Relaxed structures from a DFT study of Nb on Au's site at the 1/2⟨110⟩ 60° dislocation in Au (Fm-3m)

They can include metastable forms and reference structures, such as a clean host or a free molecule. Learned potentials proposed many of the starting structures, and made any amorphous part.

The defect in the dipole's cell (Au629Nb), relaxed in PBEsol with the first 429 atoms held:
630
Lattice="43.9403 0 -0.7218 1.2405 28.2963 0.7132 0 0 8.6613" pbc="T T T"
Au 36.045 0.956 -0.277
Au 20.598 1.246 -0.286
Au 27.482 3.318 -0.309
Au 32.586 3.256 -0.284
Au 22.343 3.484 -0.265
Au 42.462 10.467 -0.264
Au 44.093 12.923 -0.321
Au 37.706 3.279 -0.156
Au 29.203 5.614 -0.243
Au 34.266 5.583 -0.192
Au 24.117 5.735 -0.234
Au 30.933 7.942 -0.177
Au 25.957 8.037 -0.189
Au 40.888 8.031 -0.162
Au 37.557 10.347 -0.157
Au 39.202 12.779 -0.186
Au 40.848 15.215 -0.201
Au 42.473 17.647 -0.219
Au 41.219 1.049 -0.068
Au 39.33 5.637 -0.109
Au 35.922 7.942 -0.146
Au 42.842 3.41 -0.025
Au 3.418 10.666 0.269
Au 1.867 8.208 0.388
Au 1.799 15.387 0.369
Au 20.11 27.293 0.397
Au 40.818 26.998 0.543
Au 42.774 22.468 0.58
Au 0.494 5.775 0.713
Au 44.384 24.811 0.692
Au 2.457 1.239 0.805
Au 4.097 3.591 0.917
Au 7.662 1.351 1.085
Au 30.035 3.273 1.136
Au 18.012 1.334 1.193
Au 12.848 1.4 1.218
Au 35.143 3.259 1.212
Au 24.919 3.391 1.15
Au 19.751 3.582 1.217
Au 31.735 5.588 1.218
Au 26.666 5.664 1.198
Au 21.545 5.822 1.233
Au 5.761 5.899 1.224
Au 43.357 8.107 1.224
Au 40.011 10.398 1.245
Au 41.647 12.837 1.196
Au 43.294 15.285 1.17
Au 38.634 0.983 1.28
Au 9.334 3.659 1.262
Au 14.542 3.7 1.284
Au 36.798 5.597 1.295
Au 16.305 5.97 1.303
Au 33.429 7.931 1.283
Au 28.44 7.978 1.257
Au 38.409 7.977 1.301
Au 23.492 8.119 1.263
Au 18.646 8.322 1.307
Au 41.597 20.023 1.274
Au 43.805 1.14 1.448
Au 40.27 3.332 1.357
Au 41.872 5.698 1.374
Au 11.007 5.981 1.366
Au 9.122 8.33 1.445
Au 13.89 8.419 1.369
Au 20.42 10.669 1.357
Au 15.572 10.831 1.417
Au 10.721 10.801 1.496
Au 12.356 13.234 1.533
Au 17.24 13.196 1.471
Au 18.917 15.545 1.533
Au 4.005 22.616 1.545
Au 2.067 27.171 1.468
Au 5.866 10.718 1.619
Au 7.485 13.149 1.627
Au 9.132 15.587 1.625
Au 14.023 15.634 1.564
Au 10.79 18.008 1.618
Au 15.715 18.008 1.606
Au 7.477 20.34 1.625
Au 12.456 20.394 1.639
Au 9.081 22.722 1.625
Au 5.604 24.982 1.56
Au 7.237 27.334 1.633
Au 4.296 8.295 1.67
Au 4.246 15.476 1.737
Au 5.88 17.917 1.686
Au 2.531 20.204 1.712
Au 17.445 20.357 1.665
Au 14.144 22.739 1.703
Au 10.732 25.063 1.705
Au 0.971 10.565 1.813
Au 2.598 13.026 1.765
Au 0.98 17.745 1.847
Au 15.841 25.058 1.786
Au 12.407 27.382 1.825
Au 17.54 27.356 1.858
Au 41.772 24.726 1.986
Au 43.414 27.073 2.108
Au 1.488 3.501 2.22
Au 3.093 5.848 2.314
Au 5.052 1.319 2.366
Au 36.045 0.956 2.61
Au 20.598 1.246 2.601
Au 10.262 1.38 2.627
Au 27.482 3.318 2.578
Au 32.586 3.256 2.603
Au 22.343 3.484 2.622
Au 6.723 3.623 2.591
Au 29.203 5.614 2.644
Au 42.462 10.467 2.623
Au 44.093 12.923 2.566
Au 44.024 20.101 2.555
Au 15.429 1.388 2.66
Au 37.706 3.279 2.731
Au 11.938 3.695 2.737
Au 17.148 3.66 2.698
Au 34.266 5.583 2.695
Au 24.117 5.735 2.653
Au 18.942 5.908 2.709
Au 30.933 7.942 2.711
Au 35.922 7.942 2.741
Au 25.957 8.037 2.698
Au 40.888 8.031 2.725
Au 21.054 8.219 2.725
Au 37.557 10.347 2.73
Au 39.202 12.779 2.701
Au 40.848 15.215 2.687
Au 42.473 17.647 2.668
Au 41.219 1.049 2.819
Au 39.33 5.637 2.779
Au 8.383 5.939 2.796
Au 13.651 5.997 2.784
Au 11.514 8.386 2.846
Au 16.263 8.397 2.781
Au 22.843 10.556 2.78
Au 17.998 10.77 2.828
Au 42.842 3.41 2.863
Au 13.146 10.839 2.897
Au 19.678 13.114 2.891
Au 14.798 13.238 2.943
Au 1.439 22.538 2.922
Au 3.031 24.902 2.941
Au 6.713 8.3 2.967
Au 8.297 10.752 2.992
Au 9.92 13.196 3.019
Au 11.576 15.624 3.033
Au 16.472 15.608 2.99
Au 18.173 17.963 3.049
Au 6.548 22.679 3.028
Au 4.653 27.264 2.984
Au 5.044 13.1 3.134
Au 6.69 15.538 3.118
Au 8.333 17.971 3.086
Au 13.252 18.023 3.052
Au 4.998 20.283 3.091
Au 9.963 20.378 3.069
Au 14.952 20.387 3.098
Au 11.613 22.74 3.112
Au 8.168 25.039 3.072
Au 3.418 10.666 3.156
Au 3.428 17.845 3.199
Au 16.676 22.719 3.165
Au 18.393 25.019 3.232
Au 13.289 25.069 3.204
Au 9.827 27.364 3.191
Au 1.867 8.208 3.275
Au 1.799 15.387 3.256
Au 20.11 27.293 3.284
Au 14.975 27.384 3.3
Au 40.818 26.998 3.43
Au 42.774 22.468 3.467
Au 0.494 5.775 3.6
Au 44.384 24.811 3.579
Au 2.457 1.239 3.692
Au 4.097 3.591 3.804
Au 7.662 1.351 3.972
Au 30.035 3.273 4.023
Au 24.919 3.391 4.037
Au 18.012 1.334 4.08
Au 12.848 1.4 4.105
Au 35.143 3.259 4.099
Au 19.751 3.582 4.104
Au 9.334 3.659 4.149
Au 31.735 5.588 4.105
Au 26.666 5.664 4.085
Au 21.545 5.822 4.12
Au 5.761 5.899 4.111
Au 28.44 7.978 4.144
Au 43.357 8.107 4.111
Au 40.011 10.398 4.132
Au 41.647 12.837 4.083
Au 43.294 15.285 4.057
Au 38.634 0.983 4.167
Au 40.27 3.332 4.244
Au 14.542 3.7 4.171
Au 36.798 5.597 4.182
Au 16.305 5.97 4.191
Au 33.429 7.931 4.17
Au 38.409 7.977 4.188
Au 23.492 8.119 4.15
Au 18.646 8.322 4.194
Au 20.42 10.669 4.245
Au 41.597 20.023 4.161
Au 43.805 1.14 4.335
Au 41.872 5.698 4.261
Au 11.007 5.981 4.253
Au 9.122 8.33 4.332
Au 13.89 8.419 4.257
Au 15.572 10.831 4.304
Au 10.721 10.801 4.383
Au 12.356 13.234 4.42
Au 17.24 13.196 4.358
Au 18.917 15.545 4.42
Au 4.005 22.616 4.433
Au 5.604 24.982 4.447
Au 2.067 27.171 4.355
Au 5.866 10.718 4.506
Au 7.485 13.149 4.514
Au 9.132 15.587 4.512
Au 14.023 15.634 4.451
Au 10.79 18.008 4.505
Au 15.715 18.008 4.493
Au 7.477 20.34 4.512
Au 12.456 20.394 4.526
Au 9.081 22.722 4.512
Au 7.237 27.334 4.52
Au 4.296 8.295 4.557
Au 4.246 15.476 4.624
Au 5.88 17.917 4.573
Au 2.531 20.204 4.599
Au 17.445 20.357 4.552
Au 14.144 22.739 4.59
Au 10.732 25.063 4.592
Au 0.971 10.565 4.7
Au 2.598 13.026 4.652
Au 0.98 17.745 4.734
Au 15.841 25.058 4.673
Au 12.407 27.382 4.712
Au 17.54 27.356 4.746
Au 41.772 24.726 4.873
Au 43.414 27.073 4.996
Au 1.488 3.501 5.107
Au 3.093 5.848 5.201
Au 5.052 1.319 5.253
Au 44.024 20.101 5.442
Au 36.045 0.956 5.497
Au 20.598 1.246 5.488
Au 10.262 1.38 5.514
Au 15.429 1.388 5.547
Au 27.482 3.318 5.465
Au 32.586 3.256 5.49
Au 22.343 3.484 5.51
Au 6.723 3.623 5.478
Au 29.203 5.614 5.531
Au 24.117 5.735 5.54
Au 42.462 10.467 5.51
Au 44.093 12.923 5.453
Au 37.706 3.279 5.618
Au 11.938 3.695 5.624
Au 17.148 3.66 5.586
Au 34.266 5.583 5.582
Au 18.942 5.908 5.596
Au 30.933 7.942 5.598
Au 35.922 7.942 5.628
Au 25.957 8.037 5.586
Au 40.888 8.031 5.612
Au 21.054 8.219 5.612
Au 37.557 10.347 5.617
Au 39.202 12.779 5.588
Au 40.848 15.215 5.574
Au 42.473 17.647 5.555
Au 41.219 1.049 5.706
Au 39.33 5.637 5.666
Au 8.383 5.94 5.683
Au 13.651 5.997 5.671
Au 11.514 8.386 5.733
Au 16.263 8.397 5.668
Au 22.843 10.556 5.667
Au 17.998 10.77 5.715
Au 42.842 3.41 5.75
Au 13.145 10.839 5.784
Au 19.678 13.114 5.778
Au 14.798 13.238 5.83
Au 1.439 22.538 5.809
Au 3.031 24.902 5.828
Au 6.713 8.3 5.855
Au 8.297 10.752 5.879
Au 9.92 13.196 5.906
Au 11.576 15.624 5.92
Au 16.472 15.608 5.877
Au 13.252 18.023 5.939
Au 18.173 17.963 5.936
Au 6.548 22.679 5.916
Au 4.653 27.264 5.871
Au 3.418 10.666 6.043
Au 5.044 13.1 6.021
Au 6.69 15.538 6.005
Au 8.333 17.971 5.973
Au 4.998 20.283 5.978
Au 9.963 20.378 5.956
Au 14.952 20.387 5.985
Au 11.613 22.74 5.999
Au 8.168 25.039 5.959
Au 1.799 15.387 6.143
Au 3.428 17.845 6.086
Au 16.676 22.719 6.052
Au 18.393 25.019 6.119
Au 13.289 25.069 6.091
Au 9.827 27.364 6.078
Au 1.867 8.208 6.162
Au 20.11 27.293 6.171
Au 14.975 27.384 6.187
Au 40.818 26.998 6.317
Au 42.774 22.468 6.354
Au 0.494 5.775 6.487
Au 44.384 24.811 6.466
Au 2.457 1.239 6.579
Au 4.097 3.591 6.692
Au 7.662 1.351 6.859
Au 30.035 3.273 6.91
Au 24.919 3.391 6.925
Au 43.294 15.285 6.944
Au 18.012 1.334 6.968
Au 12.848 1.4 6.992
Au 35.143 3.259 6.987
Au 19.751 3.582 6.991
Au 9.334 3.659 7.037
Au 31.735 5.588 6.992
Au 26.666 5.664 6.973
Au 21.545 5.822 7.007
Au 5.761 5.899 6.998
Au 28.44 7.978 7.031
Au 23.492 8.119 7.038
Au 43.357 8.107 6.999
Au 40.011 10.398 7.019
Au 41.647 12.837 6.971
Au 41.597 20.023 7.048
Au 38.634 0.983 7.053
Au 40.27 3.332 7.131
Au 14.542 3.7 7.058
Au 36.798 5.597 7.069
Au 41.872 5.698 7.149
Au 11.007 5.981 7.14
Au 16.305 5.97 7.078
Au 33.429 7.931 7.057
Au 38.409 7.977 7.075
Au 18.646 8.322 7.081
Au 13.89 8.419 7.144
Au 20.42 10.669 7.131
Au 43.805 1.14 7.223
Au 9.122 8.33 7.219
Au 15.572 10.831 7.191
Au 17.24 13.196 7.245
Au 2.067 27.171 7.242
Au 10.721 10.801 7.27
Au 12.356 13.234 7.307
Au 18.917 15.545 7.307
Au 14.023 15.634 7.338
Au 4.005 22.616 7.32
Au 5.604 24.982 7.334
Au 4.296 8.295 7.444
Au 5.866 10.718 7.393
Au 7.485 13.149 7.402
Au 9.132 15.587 7.399
Au 10.79 18.008 7.392
Au 15.715 18.008 7.38
Au 7.477 20.34 7.399
Au 12.456 20.394 7.413
Au 17.445 20.357 7.439
Au 9.081 22.722 7.399
Au 7.237 27.334 7.407
Au 2.598 13.026 7.539
Au 4.246 15.476 7.511
Au 5.88 17.917 7.461
Au 2.531 20.204 7.486
Au 14.144 22.739 7.477
Au 10.732 25.063 7.479
Au 0.971 10.565 7.586
Au 0.98 17.745 7.621
Au 15.841 25.058 7.56
Au 12.407 27.382 7.599
Au 17.54 27.356 7.633
Au 41.772 24.726 7.76
Au 43.414 27.073 7.883
Au 1.488 3.502 7.994
Au 5.052 1.319 8.14
Au 3.093 5.848 8.088
Au 44.024 20.101 8.33
Au 10.262 1.38 8.401
Au 15.429 1.388 8.434
Au 6.723 3.623 8.365
Au 11.938 3.695 8.511
Au 17.148 3.66 8.472
Au 18.942 5.908 8.483
Au 21.054 8.219 8.499
Au 8.383 5.939 8.569
Au 13.651 5.997 8.558
Au 11.514 8.386 8.62
Au 16.263 8.397 8.555
Au 22.843 10.556 8.554
Au 17.998 10.77 8.602
Au 6.713 8.3 8.741
Au 13.146 10.839 8.671
Au 19.678 13.114 8.665
Au 14.798 13.238 8.717
Au 1.439 22.538 8.695
Au 3.031 24.902 8.715
Au 8.297 10.752 8.766
Au 9.92 13.196 8.793
Au 11.576 15.624 8.807
Au 16.472 15.608 8.764
Au 13.252 18.023 8.826
Au 18.173 17.963 8.823
Au 9.963 20.378 8.843
Au 6.548 22.679 8.802
Au 8.168 25.039 8.846
Au 4.653 27.264 8.757
Au 5.044 13.1 8.908
Au 6.69 15.538 8.892
Au 8.333 17.971 8.86
Au 4.998 20.283 8.865
Au 14.952 20.387 8.872
Au 11.613 22.74 8.886
Au 16.676 22.719 8.939
Au 3.428 17.845 8.973
Au 18.393 25.019 9.006
Au 13.289 25.069 8.977
Au 9.827 27.364 8.965
Au 14.975 27.384 9.074
Au 30.898 0.94 -0.38
Au 25.766 1.046 -0.361
Au 32.634 10.304 -0.126
Au 27.718 10.38 -0.125
Au 29.417 12.732 -0.062
Au 34.315 12.69 -0.102
Au 35.973 15.118 -0.088
Au 37.604 17.566 -0.063
Au 24.541 12.9 -0.034
Au 31.092 15.096 -0.011
Au 26.226 15.257 0.037
Au 32.778 17.455 0.028
Au 39.184 20.026 -0.033
Au 21.357 15.453 0.075
Au 27.931 17.643 0.1
Au 23.059 17.792 0.143
Nb 29.686 19.94 0.134
Au 34.408 19.922 0.077
Au 32.085 22.297 0.147
Au 37.474 22.383 0.116
Au 24.857 20.131 0.195
Au 19.936 20.299 0.223
Au 26.864 22.453 0.216
Au 33.88 24.59 0.182
Au 28.705 24.673 0.222
Au 21.748 22.603 0.27
Au 39.138 24.699 0.312
Au 23.518 24.862 0.302
Au 30.438 26.94 0.262
Au 35.59 26.927 0.285
Au 25.268 27.105 0.322
Au 33.464 0.938 1.089
Au 28.335 0.979 1.063
Au 23.182 1.145 1.116
Au 30.171 10.326 1.319
Au 35.1 10.31 1.309
Au 25.276 10.458 1.324
Au 36.759 12.73 1.306
Au 38.408 15.168 1.304
Au 40.028 17.6 1.314
Au 31.864 12.693 1.366
Au 26.976 12.808 1.393
Au 22.111 13.008 1.427
Au 33.537 15.073 1.401
Au 35.188 17.509 1.435
Au 28.654 15.162 1.455
Au 23.79 15.346 1.5
Au 30.333 17.526 1.507
Au 36.786 19.991 1.483
Au 25.487 17.687 1.566
Au 20.621 17.887 1.599
Au 32.038 19.883 1.552
Au 27.292 20.039 1.599
Au 29.489 22.324 1.604
Au 34.835 22.332 1.553
Au 31.294 24.612 1.645
Au 36.518 24.656 1.647
Au 22.408 20.221 1.659
Au 40.103 22.425 1.669
Au 24.303 22.522 1.694
Au 19.209 22.672 1.725
Au 26.102 24.773 1.71
Au 33.014 26.913 1.698
Au 27.859 27.003 1.73
Au 20.949 24.95 1.774
Au 38.199 26.967 1.822
Au 22.685 27.202 1.807
Au 30.9 0.941 2.505
Au 25.762 1.055 2.521
Au 32.635 10.301 2.76
Au 27.717 10.378 2.762
Au 29.416 12.733 2.824
Au 34.314 12.69 2.786
Au 35.975 15.115 2.8
Au 37.605 17.565 2.826
Au 39.194 20.026 2.848
Au 24.541 12.897 2.852
Au 31.093 15.088 2.878
Au 26.218 15.236 2.924
Au 32.76 17.472 2.92
Au 21.355 15.452 2.961
Au 27.897 17.569 2.998
Au 23.058 17.791 3.028
Au 29.669 19.932 2.994
Au 34.418 19.923 2.975
Au 32.219 22.328 3.031
Au 37.483 22.385 3.003
Au 24.852 20.129 3.088
Au 19.926 20.298 3.105
Au 26.897 22.439 3.105
Au 33.922 24.623 3.067
Au 28.707 24.679 3.117
Au 30.439 26.942 3.147
Au 21.749 22.603 3.159
Au 39.143 24.7 3.2
Au 23.518 24.864 3.19
Au 35.601 26.939 3.171
Au 25.267 27.106 3.21
Au 33.465 0.941 3.978
Au 28.337 0.977 3.951
Au 23.182 1.148 4.004
Au 30.171 10.324 4.205
Au 35.099 10.31 4.197
Au 25.274 10.455 4.211
Au 36.76 12.727 4.193
Au 38.41 15.167 4.191
Au 40.032 17.601 4.201
Au 31.866 12.682 4.255
Au 26.975 12.799 4.282
Au 22.11 13.006 4.314
Au 28.657 15.142 4.346
Au 33.533 15.081 4.286
Au 35.181 17.51 4.319
Au 23.787 15.343 4.388
Au 30.329 17.509 4.401
Au 32.029 19.903 4.442
Au 36.812 19.989 4.368
Au 34.863 22.34 4.443
Au 25.475 17.685 4.456
Au 20.623 17.886 4.487
Au 27.282 20.027 4.495
Au 22.385 20.22 4.544
Au 29.557 22.358 4.501
Au 31.316 24.625 4.527
Au 36.532 24.663 4.535
Au 40.11 22.425 4.557
Au 24.311 22.521 4.576
Au 19.205 22.671 4.611
Au 26.109 24.774 4.592
Au 33.019 26.921 4.587
Au 27.849 27.026 4.614
Au 20.948 24.951 4.661
Au 38.204 26.969 4.71
Au 22.684 27.205 4.694
Au 30.9 0.94 5.395
Au 25.762 1.053 5.418
Au 32.635 10.297 5.651
Au 27.716 10.377 5.651
Au 29.417 12.728 5.714
Au 34.314 12.693 5.671
Au 24.542 12.897 5.741
Au 35.975 15.116 5.685
Au 37.604 17.566 5.709
Au 39.194 20.029 5.747
Au 31.092 15.097 5.764
Au 26.219 15.238 5.811
Au 21.357 15.452 5.849
Au 32.757 17.478 5.807
Au 34.415 19.924 5.84
Au 27.9 17.571 5.864
Au 23.058 17.792 5.92
Au 29.662 19.944 5.942
Au 32.224 22.331 5.913
Au 37.482 22.386 5.89
Au 24.847 20.129 5.961
Au 19.927 20.299 6.002
Au 26.887 22.444 5.975
Au 21.748 22.603 6.042
Au 33.925 24.625 5.958
Au 28.705 24.685 5.986
Au 30.44 26.941 6.037
Au 39.141 24.7 6.088
Au 23.518 24.864 6.074
Au 35.602 26.939 6.061
Au 25.266 27.106 6.096
Au 28.335 0.978 6.838
Au 33.465 0.937 6.866
Au 23.182 1.145 6.891
Au 30.172 10.324 7.093
Au 35.099 10.312 7.083
Au 25.275 10.457 7.099
Au 31.863 12.694 7.139
Au 36.76 12.73 7.08
Au 38.408 15.168 7.078
Au 40.028 17.601 7.088
Au 26.975 12.806 7.171
Au 22.111 13.008 7.201
Au 33.537 15.077 7.17
Au 28.654 15.156 7.236
Au 35.188 17.511 7.201
Au 23.791 15.347 7.276
Au 30.33 17.534 7.3
Au 25.49 17.691 7.344
Au 32.035 19.898 7.333
Au 36.785 19.991 7.253
Au 34.837 22.333 7.335
Au 20.621 17.886 7.374
Au 27.288 20.054 7.39
Au 22.408 20.221 7.431
Au 29.478 22.333 7.395
Au 40.103 22.424 7.444
Au 31.293 24.61 7.407
Au 36.517 24.656 7.425
Au 24.3 22.521 7.461
Au 19.208 22.672 7.498
Au 26.1 24.774 7.478
Au 20.95 24.95 7.548
Au 33.014 26.912 7.477
Au 27.857 27.004 7.501
Au 38.198 26.967 7.599
Au 22.685 27.202 7.581
